Relaxed structures: Imm2 Cu2SnTe3(010) on R-3 Ba2BiSbO6(10-14)

2 cells of Cu2SnTe3(010) on 1 of Ba2BiSbO6(10-14), with [001] along [1-210]; the film is strained by +0.4% and −1.8% in the plane and +0.5% along its normal. The learned potential PET-MAD placed the film on the substrate, for up to three pairs of terminations. DFT then relaxed up to 6 Å on each side of the interface, with the rest of the substrate held and the rest of the film rigid, and the same atoms of each slab alone.

The interface (12 Ba, 6 Bi, 8 Cu, 36 O, 6 Sb, 4 Sn and 12 Te atoms), relaxed in r2SCAN+rVV10:
84
Lattice="6.0659 0 0 0 8.5422 0 0 0 44.8" pbc="T T F"
O 0.736 4.128 7.198
O 4.372 8.415 7.222
Bi 2.575 4.116 8.065
Ba 5.756 1.985 8.19
Ba 5.702 6.211 8.227
O 2.7 1.833 8.442
Sb 2.926 8.392 8.448
O 2.851 6.399 8.471
O 1.05 8.336 9.021
O 4.803 3.992 9.741
O 1.66 4.204 10.045
O 3.954 8.436 10.107
Sb 6.058 4.117 11.228
O 5.865 6.109 11.236
O 0.227 2.135 11.309
Ba 2.998 2.089 11.285
Ba 3.03 6.146 11.292
Bi 6.021 8.407 11.267
O 4.528 3.924 12.515
O 1.783 8.226 12.717
O 1.25 4.332 12.8
O 4.571 0.093 13.002
O 2.745 1.868 14.242
Ba 0 2.033 14.253
Bi 3.033 4.162 14.262
Ba 0 6.291 14.271
O 3.321 6.456 14.282
Sb 3.033 8.433 14.262
O 1.495 8.231 15.522
O 4.816 3.991 15.724
O 4.283 0.098 15.807
O 1.538 4.4 16.009
O 5.778 6.175 17.248
Ba 3.033 2.056 17.278
O 0.288 2.221 17.289
Sb 0 4.198 17.269
Ba 3.033 6.34 17.26
Bi 0 8.469 17.269
O 4.528 3.996 18.529
O 1.783 8.299 18.731
O 1.25 4.405 18.814
O 4.571 0.165 19.016
Ba 0.056 2.008 20.208
O 2.821 1.952 20.227
Ba 0.016 6.479 20.211
Bi 3.095 4.226 20.263
O 3.229 6.522 20.295
Sb 3.05 8.513 20.304
O 5.159 4.192 21.322
O 1.405 8.429 21.519
O 4.284 0.087 21.819
O 1.937 4.3 22.498
O 0.285 2.259 23.027
Sb 0.052 4.239 23.013
O 0.119 6.231 22.985
Ba 3.243 2.102 23.401
Ba 3.304 6.415 23.372
Bi 0.304 8.513 23.38
O 4.596 4.218 24.131
O 2.138 8.497 24.458
Te 5.914 2.027 26.348
Cu 1.431 8.505 26.324
Te 5.919 6.435 26.35
Cu 0.872 4.23 26.927
Te 2.616 8.5 28.57
Sn 4.55 2.037 28.726
Te 2.715 4.226 28.659
Sn 4.548 6.417 28.723
Cu 1.376 4.229 30.849
Cu 1.371 8.499 30.828
Te 0.005 2.096 31.031
Te 0.003 6.362 31.029
Te 3.014 4.229 32.817
Te 3.014 8.5 32.817
Cu 4.387 2.091 32.933
Cu 4.387 6.363 32.933
Te 5.74 2.092 35.119
Te 5.74 6.363 35.119
Sn 1.545 4.229 35.185
Sn 1.545 8.5 35.185
Cu 3.927 2.089 36.861
Cu 3.927 6.36 36.861
Te 2.833 4.227 37.604
Te 2.833 8.498 37.604

The strained slab of Imm2 Cu2SnTe3(010) alone (8 Cu, 4 Sn and 12 Te atoms), relaxed in r2SCAN+rVV10:
24
Lattice="6.0659 0 0 0 8.5422 0 0 0 25.6" pbc="T T F"
Te 5.864 2.092 7.113
Te 5.864 6.363 7.113
Cu 0.872 4.227 7.871
Cu 0.872 8.498 7.871
Sn 4.551 2.092 9.524
Sn 4.551 6.364 9.524
Te 2.671 4.228 9.61
Te 2.671 8.499 9.61
Cu 1.324 4.228 11.792
Cu 1.324 8.499 11.792
Te 6.02 2.092 11.888
Te 6.02 6.363 11.888
Te 2.993 4.227 13.723
Te 2.993 8.498 13.723
Cu 4.366 2.09 13.839
Cu 4.366 6.361 13.839
Te 5.72 2.09 16.026
Te 5.72 6.361 16.026
Sn 1.524 4.227 16.091
Sn 1.524 8.498 16.091
Cu 3.906 2.087 17.768
Cu 3.906 6.358 17.768
Te 2.812 4.225 18.511
Te 2.812 8.496 18.511

The interface (12 Ba, 6 Bi, 8 Cu, 36 O, 6 Sb, 4 Sn and 12 Te atoms), relaxed in r2SCAN+rVV10:
84
Lattice="6.0659 0 0 0 8.5422 0 0 0 44.8" pbc="T T F"
O 5.396 4.119 7.141
O 1.695 8.339 7.185
Bi 3.547 4.129 7.983
Ba 0.396 2.036 8.224
Ba 0.324 6.267 8.226
O 3.193 1.845 8.415
O 3.432 6.407 8.406
Sb 3.156 8.389 8.399
O 5.016 8.485 9.016
O 4.513 4.008 9.901
O 1.39 4.275 9.909
O 2.099 8.314 10.036
Ba 3.041 2.074 11.254
O 0.227 2.156 11.274
Sb 6.047 4.146 11.252
Ba 3.047 6.1 11.256
O 5.822 6.135 11.293
Bi 0.089 8.407 11.284
O 4.528 3.924 12.537
O 1.783 8.226 12.739
O 1.25 4.332 12.822
O 4.571 0.093 13.024
O 2.745 1.868 14.264
Ba 0 2.033 14.275
Bi 3.033 4.162 14.284
Ba 0 6.291 14.293
O 3.321 6.456 14.304
Sb 3.033 8.433 14.284
O 1.495 8.231 15.544
O 4.816 3.991 15.746
O 4.283 0.098 15.829
O 1.538 4.4 16.031
Ba 3.033 2.056 17.3
O 0.288 2.221 17.311
Sb 0 4.198 17.291
O 5.778 6.175 17.27
Ba 3.033 6.34 17.282
Bi 0 8.469 17.291
O 4.528 3.996 18.551
O 1.25 4.405 18.836
O 1.783 8.299 18.753
O 4.571 0.165 19.038
O 2.82 1.944 20.289
Ba -0.001 1.995 20.316
Bi 2.936 4.227 20.277
O 3.251 6.494 20.28
Ba 6.056 6.537 20.319
Sb 3.051 8.49 20.321
O 4.599 0.065 21.636
O 0.988 4.299 21.613
O 1.618 8.382 21.638
O 4.025 4.19 22.593
O 5.885 2.267 23.111
O 5.76 6.226 23.117
Sb 5.88 4.247 23.163
Ba 2.59 2.073 23.374
Ba 2.618 6.363 23.378
Bi 5.492 8.509 23.584
O 3.577 8.503 24.255
O 1.188 4.271 24.526
Te 5.059 2.217 26.406
Cu 0.552 4.256 26.416
Te 5.055 6.292 26.424
Cu 6.051 8.527 26.966
Te 1.755 4.257 28.634
Te 1.821 8.531 28.712
Sn 3.668 2.162 28.773
Sn 3.664 6.356 28.784
Cu 0.498 4.259 30.885
Cu 0.499 8.532 30.909
Te 5.193 2.122 31.078
Te 5.196 6.397 31.082
Te 2.14 4.26 32.87
Te 2.14 8.531 32.87
Cu 3.514 2.123 32.986
Cu 3.514 6.394 32.986
Te 4.867 2.123 35.172
Sn 0.671 4.26 35.238
Te 4.867 6.394 35.172
Sn 0.671 8.531 35.238
Cu 3.053 2.12 36.915
Cu 3.053 6.391 36.915
Te 1.959 4.258 37.657
Te 1.959 8.529 37.657
